Relaxed structures from a DFT study of the gas-phase reaction SiCl3(CH2CH2CH3) + Si(OH)3(Si(OH)3) → Si(OH)3(SiCl2(CH2CH2CH3)) + SiCl(OH)3; second reactant: a molecular model of an oxygen vacancy, surface modeled: silica

They can include metastable forms and fragments. Learned potentials proposed many of the starting structures.

A free molecule (3 C, 2 Cl, 10 H, 3 O and 2 Si atoms, singlet), relaxed in ωB97X-D3(BJ):
20
pbc="F F F"
C -0.143 1.759 -1.152
H 0.712 1.53 -0.494
H -1.016 1.942 -0.504
H 0.096 2.698 -1.674
C -0.416 0.628 -2.144
H -1.179 0.95 -2.873
H 0.497 0.422 -2.727
C -0.889 -0.671 -1.475
H -1.864 -0.521 -0.977
H -1.036 -1.469 -2.222
Si 0.256 -1.338 -0.175
Cl 2.165 -1.456 -0.941
Cl -0.353 -3.27 0.267
Si 0.383 -0.3 1.896
O 0.834 -1.414 3.017
H 0.468 -2.3 2.917
O 1.476 0.916 2.009
H 2.376 0.663 2.237
O -1.11 0.333 2.123
H -1.256 0.9 2.888

The products' complex (3 C, 3 Cl, 13 H, 6 O and 3 Si atoms, singlet), relaxed in ωB97X-D3(BJ):
28
pbc="F F F"
C -1.519 2.359 -1.689
H -1.367 3.349 -2.146
H -0.608 2.13 -1.111
H -2.351 2.438 -0.97
C -1.802 1.298 -2.752
H -0.929 1.203 -3.418
H -2.639 1.628 -3.39
C -2.142 -0.081 -2.166
H -2.296 -0.823 -2.968
H -3.082 -0.039 -1.588
Si -0.862 -0.771 -1.012
Cl 2.41 -3.055 0.87
Cl -1.28 -2.775 -0.717
Cl 0.979 -0.666 -1.961
O 2.332 -1.145 3.218
H 1.361 -1.125 3.146
Si 3.084 -1.351 1.802
O 2.76 -0.097 0.796
H 2.673 -0.299 -0.144
O 4.688 -1.432 2.028
H 5.017 -2.033 2.703
Si -0.703 0.116 1.133
O -2.207 0.686 1.435
H -2.343 1.23 2.218
O 0.372 1.313 1.353
H 1.308 1.055 1.27
O -0.272 -1.119 2.156
H -0.583 -1.998 1.906
